Relaxed structures from a DFT study of interstitial O near the interface of Si4O5N2 on Si(001)

They can include metastable forms and reference structures, such as a clean host or a free molecule. Learned potentials proposed many of the starting structures, and made any amorphous part.

A periodic cell (H12N44O109Si308), relaxed in HSE06:
473
Lattice="11.5491 11.5491 0 -11.5491 11.5491 0 -0.5436 -0.5228 28.8671" pbc="T T T"
O -0.637 7.274 0.152
O -11.077 11.5 0.196
O -0.671 18.829 0.175
O -8.223 11.33 0.344
O 0.395 11.333 0.326
Si 10.394 11.687 0.296
O 3.306 11.3 0.357
Si -1.247 11.393 0.521
Si 2.179 3.562 0.641
Si -2.254 3.876 0.585
O 5.143 6.022 0.614
Si -6.586 11.246 0.633
Si 4.947 11.24 0.646
Si -2.252 15.32 0.574
O 5.139 17.576 0.614
Si -6.988 7.535 0.675
Si 4.567 7.53 0.678
Si 2.193 15.111 0.663
Si -6.38 14.833 0.822
Si 5.18 14.84 0.834
O 9.678 10.362 0.88
Si -2.076 7.449 0.992
Si 2.267 7.581 1.039
Si -2.117 18.857 1.026
Si 2.258 19.126 1.035
Si 1.845 11.339 1.142
Si -9.694 11.393 1.097
Si -1.98 13.296 1.827
Si 9.602 13.393 1.808
O -6.01 8.069 1.862
O 5.543 8.06 1.868
Si 1.784 5.517 2.033
Si -1.998 9.565 1.971
Si 1.79 17.066 2.048
Si -6.059 13.009 2.137
Si 5.488 13.007 2.135
Si -6.094 16.774 2.052
Si 5.458 16.787 2.055
Si -2.081 20.885 2.146
Si -2.18 5.539 2.237
Si -9.694 13.39 2.247
Si 1.844 13.371 2.239
Si 5.514 9.646 2.32
Si -6.024 9.659 2.302
Si -2.176 16.953 2.256
Si 1.776 20.991 2.348
Si 1.805 9.412 2.401
Si 7.599 13.251 3.247
Si -3.964 13.257 3.271
Si -0.18 1.865 3.421
Si -4.166 5.597 3.429
Si -0.155 5.554 3.436
Si -3.939 9.638 3.397
Si -0.188 13.396 3.422
Si -4.169 17.122 3.434
Si -0.15 17.084 3.447
Si 3.637 5.55 3.518
Si -0.221 9.444 3.53
Si 7.547 9.595 3.492
Si 3.641 17.105 3.525
Si -7.84 13.273 3.641
Si 3.703 13.266 3.637
Si -0.207 20.975 3.564
Si -7.897 9.571 3.722
Si 3.671 9.553 3.762
Si -4.058 7.601 4.716
Si 7.502 15.179 4.731
Si -0.2 7.488 4.825
Si 7.473 7.557 4.762
Si -0.188 11.439 4.793
Si 11.354 11.447 4.79
Si -3.971 11.471 4.824
Si 7.574 11.482 4.836
Si -4.057 15.177 4.753
Si -0.192 19.016 4.844
Si -0.171 3.7 4.871
Si 3.687 7.499 4.891
Si -7.849 15.229 4.929
Si -0.168 15.233 4.878
Si 3.699 15.225 4.925
Si 3.683 19.069 4.872
Si -7.916 11.442 5.052
Si 3.638 11.444 5.062
Si -2.149 7.523 6.144
Si -2.137 3.691 6.167
Si 1.746 3.678 6.246
Si 1.727 7.524 6.199
Si 5.617 7.527 6.22
Si -5.922 7.556 6.184
Si -5.899 11.415 6.221
Si -2.076 11.436 6.197
Si 5.651 11.427 6.235
Si 9.472 11.437 6.201
Si -5.909 15.208 6.232
Si -2.136 15.237 6.174
Si 1.75 15.219 6.249
Si 5.648 15.21 6.216
Si -2.146 19.063 6.159
Si 1.737 19.066 6.206
Si -9.888 11.431 6.256
Si 1.664 11.428 6.262
Si -2.133 5.62 7.545
Si -2.107 9.472 7.513
Si 1.708 9.469 7.541
Si 9.441 9.471 7.516
Si 5.645 17.17 7.547
Si 1.705 21.019 7.537
Si 1.719 1.774 7.618
Si 1.742 5.62 7.588
Si -5.936 9.476 7.556
Si 5.614 9.475 7.559
Si -5.931 13.301 7.6
Si -2.099 13.331 7.579
Si 1.722 13.32 7.623
Si 5.62 13.314 7.605
Si 9.45 13.336 7.578
Si -5.912 17.154 7.579
Si -2.129 17.162 7.556
Si 1.749 17.162 7.592
Si -4.021 5.628 8.946
Si -0.199 5.627 8.929
Si 3.689 5.622 8.932
Si -7.904 9.493 8.871
Si -4.013 9.486 8.911
Si -0.194 9.482 8.905
Si 3.647 9.493 8.875
Si 7.536 9.485 8.914
Si -7.875 13.294 8.925
Si -4.018 13.3 8.946
Si 3.676 13.298 8.93
Si 7.533 13.304 8.948
Si -0.193 17.172 8.934
Si 3.702 17.173 8.92
Si -0.193 21.031 8.905
Si -0.189 1.775 8.962
Si -0.189 13.323 8.964
Si -4.017 17.171 8.959
Si -0.176 -0.165 10.313
Si -4.029 3.681 10.274
Si -0.176 3.693 10.296
Si -7.889 7.592 10.251
Si -4.019 7.579 10.279
Si -0.175 7.585 10.272
Si 3.658 7.593 10.257
Si 7.531 7.578 10.283
Si -7.892 11.375 10.287
Si -4.026 11.384 10.323
Si -0.175 11.383 10.315
Si 3.659 11.377 10.289
Si 7.523 11.385 10.323
Si -7.869 15.216 10.268
Si -4.028 15.222 10.28
Si -0.173 15.239 10.3
Si 3.685 15.222 10.266
Si -0.174 19.133 10.272
Si -2.113 3.645 11.613
Si 1.768 3.655 11.638
Si -2.087 7.608 11.625
Si -5.967 7.661 11.604
Si 5.582 7.66 11.607
Si -5.951 15.23 11.628
Si -2.111 15.19 11.618
Si 1.772 15.206 11.638
Si 5.599 15.231 11.627
Si 1.749 19.106 11.649
Si -2.086 19.155 11.626
Si 1.745 7.561 11.653
Si -9.788 11.376 11.686
Si -5.984 11.387 11.662
Si -2.093 11.393 11.683
Si 1.763 11.377 11.688
Si 5.566 11.387 11.664
Si 9.456 11.392 11.682
Si -2.064 5.615 12.834
Si -6.011 5.695 12.837
Si 5.54 5.693 12.838
Si -2.064 17.162 12.837
Si 1.758 5.588 12.958
Si -5.983 13.307 13.015
Si 5.566 13.308 13.015
Si 1.757 17.137 12.959
Si -2.104 1.762 13.051
Si 1.746 1.754 13.057
Si -9.744 9.458 13.074
Si -5.932 9.523 13.108
Si -2.1 9.495 13.074
Si 1.803 9.462 13.079
Si 5.617 9.522 13.11
Si 9.448 9.492 13.072
Si -2.102 13.31 13.055
Si 1.749 13.304 13.059
Si -4.032 5.778 14.024
Si -4.031 17.326 14.028
Si -0.21 5.442 14.242
Si -0.21 16.99 14.245
Si 3.699 5.675 14.298
Si 3.698 17.223 14.299
Si -0.184 1.71 14.435
Si -0.151 9.423 14.396
Si -4.066 13.278 14.377
Si -0.18 13.261 14.439
Si 7.483 13.278 14.375
Si -7.875 13.363 14.43
Si 3.676 13.363 14.433
Si -0.149 20.963 14.389
Si -7.835 9.459 14.52
Si 3.714 9.46 14.524
Si -3.993 9.63 14.511
Si 7.556 9.625 14.511
Si -4.217 3.867 15.273
Si -4.217 15.415 15.277
Si -0.12 7.366 15.522
Si -0.122 18.911 15.527
Si -4.016 7.545 15.571
Si -4.015 19.092 15.578
Si 3.609 3.813 15.734
Si 3.609 15.362 15.737
Si -0.265 3.62 15.825
Si -11.731 11.308 15.792
Si -0.181 11.318 15.806
Si -7.815 11.451 15.807
Si 3.735 11.451 15.813
Si -0.263 15.168 15.83
Si -7.808 7.47 15.861
Si 3.744 7.469 15.862
Si 7.617 11.54 16.048
Si -3.928 11.542 16.054
Si -2.481 3.869 16.738
Si -2.482 15.415 16.743
Si -2.062 7.085 16.76
Si -5.927 15.996 16.783
Si 5.623 15.999 16.782
Si -2.062 18.628 16.77
Si -5.761 6.8 16.933
Si 5.789 6.797 16.941
Si 1.696 6.881 16.916
Si 1.695 18.427 16.92
Si 1.703 4.378 17.05
Si -9.804 11.739 17.007
Si 1.75 11.743 17.019
H -9.828 13.239 16.995
H 1.729 13.242 17.007
Si 1.705 15.923 17.059
Si -5.975 11.516 17.307
Si 5.576 11.517 17.312
N -2.256 5.435 17.406
N -2.257 16.979 17.417
Si -1.867 11.521 17.471
Si 9.679 11.504 17.45
O -3.252 2.761 17.755
O -3.254 14.307 17.759
O 1.399 7.843 18.221
O -6.193 10.122 18.203
O 5.362 10.126 18.212
O 1.392 19.389 18.224
O -5.512 15.501 18.327
O 6.041 15.503 18.325
N -1.788 7.648 18.394
O -2.078 10.244 18.447
O 9.458 10.235 18.437
N -5.905 12.901 18.42
N 5.646 12.903 18.423
N -1.791 19.189 18.406
O -1.294 1.108 18.497
O 1.986 3.723 18.536
O -5.253 6.988 18.487
O 6.299 6.977 18.496
O -1.302 12.67 18.531
O 1.988 15.264 18.544
Si -4.652 14.15 18.592
Si 6.9 14.152 18.589
Si -1.85 6.026 18.937
Si -1.852 17.567 18.95
Si -9.702 11.507 19.344
Si -2.161 8.95 19.409
Si 1.852 11.509 19.357
Si -2.169 20.497 19.41
O -0.42 5.47 19.455
Si -7.123 9.953 19.547
O -0.422 17.011 19.467
O -8.132 8.681 19.565
O 3.425 8.681 19.567
Si 4.432 9.955 19.557
N -7.99 11.458 19.603
N 3.566 11.46 19.615
Si 1.819 8.381 19.679
Si 1.812 19.931 19.68
Si -7.012 12.881 19.784
Si 4.547 12.883 19.794
N 1.052 1.499 19.921
Si -4.409 7.083 19.87
N 1.05 13.046 19.945
Si -4.408 18.623 19.882
Si -0.672 1.329 19.997
Si 1.924 3.052 20.014
N -3.747 8.684 20.007
N 7.799 8.677 20.015
N -10.359 10.001 20.039
N 1.198 9.998 20.044
Si -0.675 12.873 20.035
Si 1.927 14.598 20.026
N -3.063 5.952 20.114
O -4.147 13.867 20.093
O 7.409 13.867 20.087
N -3.062 17.489 20.131
N -8.069 14.082 20.564
N 3.486 14.079 20.575
O 1.363 7.114 20.671
O -1.166 9.035 20.739
O 1.356 18.664 20.675
O -1.176 20.599 20.74
O -1.399 2.517 20.829
Si 0.445 5.72 20.808
O -6.137 9.721 20.803
O 5.416 9.721 20.815
O -3.993 11.256 20.824
O 7.562 11.253 20.826
Si 0.445 17.266 20.818
H 6.139 6.848 20.927
H -5.41 6.857 20.916
O -0.927 11.542 20.903
O 10.621 11.562 20.889
O -1.399 14.037 20.906
O 1.322 4.31 20.954
O 1.326 15.858 20.962
Si -4.536 9.753 21.069
Si 7.018 9.751 21.077
Si -0.089 10.195 21.172
Si -4.506 12.746 21.228
Si 7.063 12.748 21.228
Si -0.097 21.758 21.165
N -6.185 12.722 21.331
N 5.382 12.731 21.339
Si -2.535 5.672 21.718
Si -2.532 17.208 21.737
N -0.8 5.897 22.021
N -0.796 17.438 22.034
H -8.651 12.076 22.075
H 2.923 12.068 22.089
Si -7.673 13.166 22.064
Si 3.892 13.166 22.075
Si -2.266 2.699 22.209
O -2.909 4.173 22.183
O -2.904 15.713 22.219
Si -2.295 14.223 22.268
O 8.034 13.228 22.428
O -3.567 13.224 22.45
O -3.468 6.699 22.551
O -4.248 9.268 22.599
O 7.316 9.271 22.608
O -3.459 18.247 22.566
O -11.015 10.38 22.66
O 0.548 10.371 22.666
Si -4.339 7.818 23.314
Si 7.227 7.823 23.328
O -5.925 7.435 23.37
O 5.641 7.441 23.38
O -1.288 2.505 23.475
O -7.594 13.589 23.637
O 3.967 13.59 23.648
O -1.391 13.984 23.576
H 1.254 4.746 23.71
Si -0.598 6.171 23.713
H 1.24 16.272 23.749
Si -0.594 17.72 23.726
O -0.752 7.75 24.084
O -0.747 19.299 24.089
Si -10.547 10.9 24.153
Si 1.011 10.891 24.159
H -4.48 4.374 24.347
N 0.845 5.458 24.299
O -8.33 8.088 24.349
H -4.475 15.937 24.336
N 0.846 17.007 24.32
O -1.92 5.547 24.437
O 3.237 8.094 24.351
O -9.039 11.489 24.354
O 2.512 11.498 24.369
O -1.914 17.097 24.453
O 0.058 0.576 24.609
O 0.049 12.098 24.623
Si -6.849 7.514 24.697
Si 4.717 7.519 24.705
Si -1.076 1.693 24.851
N -3.734 7.752 24.915
Si -7.966 12.586 24.905
Si 3.588 12.594 24.919
N -3.719 19.307 24.932
Si -1.065 13.211 24.952
N 0.886 9.484 25.125
N 0.873 21.046 25.125
N -4.445 4.957 25.17
N -4.442 16.507 25.168
Si -3.175 6.096 25.306
O 9.12 12.477 25.299
Si -3.171 17.645 25.318
O -6.945 6.031 25.38
O 4.608 6.032 25.378
Si -0.635 8.755 25.356
O 9.78 9.925 25.418
O -6.644 11.805 25.419
O 4.908 11.812 25.442
Si -0.649 20.316 25.353
Si -9.363 8.505 25.548
O -1.759 9.904 25.464
Si 2.199 8.494 25.55
O -2.332 12.459 25.624
N -6.181 8.619 25.834
N 5.383 8.622 25.846
O -0.639 2.748 25.987
Si 1.339 5.539 25.951
Si -4.5 8.833 26.037
N -4.279 10.553 26.033
O -0.549 14.327 25.99
Si 1.331 17.1 25.974
Si 7.067 8.834 26.066
N 7.279 10.559 26.067
Si 8.898 11.101 26.121
O -8.51 13.502 26.121
O 3.041 13.518 26.128
Si -5.814 5.15 26.173
O 1.804 7.064 26.206
Si -5.816 16.69 26.167
O 1.785 18.631 26.215
Si -2.649 11.008 26.266
O 2.469 4.462 26.376
O 2.465 16.028 26.405
O -0.649 7.906 26.726
O -8.599 9.369 26.667
O 2.956 9.358 26.673
Si -5.629 11.46 26.654
Si 5.922 11.467 26.679
O -0.682 19.476 26.732
N -6.456 15.221 26.794
N 5.094 15.234 26.807
N -2.679 6.169 26.927
N -2.685 17.707 26.942
N -0.01 5.238 26.983
Si -8.151 14.837 27.004
Si 3.399 14.848 27.018
N -0.015 16.808 27.016
Si -7.105 9.096 27.187
Si 4.451 9.095 27.195
Si -0.427 3.603 27.336
O -5.088 12.842 27.302
O 6.463 12.854 27.319
O -5.25 6.034 27.423
Si -1.089 6.502 27.416
Si -0.411 15.166 27.358
O -5.259 17.563 27.426
Si -1.104 18.071 27.436
O -4.098 8.381 27.55
O 7.447 8.36 27.575
O 9.379 11.396 27.638
Si -3.916 6.8 27.938
N -6.452 10.532 27.887
N 5.091 10.533 27.902
O -2.329 11 27.859
Si -5.489 14.293 27.932
Si 6.067 14.311 27.943
Si -3.93 18.324 27.952
O 0.697 2.832 28.194
O -7.187 7.896 28.248
O 0.707 14.398 28.222
O -1.672 3.626 28.333
O 4.372 7.894 28.256
O -1.681 15.126 28.324
O -4.128 3.439 28.504
H 1.209 7.29 28.547
O -4.132 14.948 28.512
H 1.199 18.807 28.539
N -8.377 14.541 28.718
N 3.181 14.542 28.732
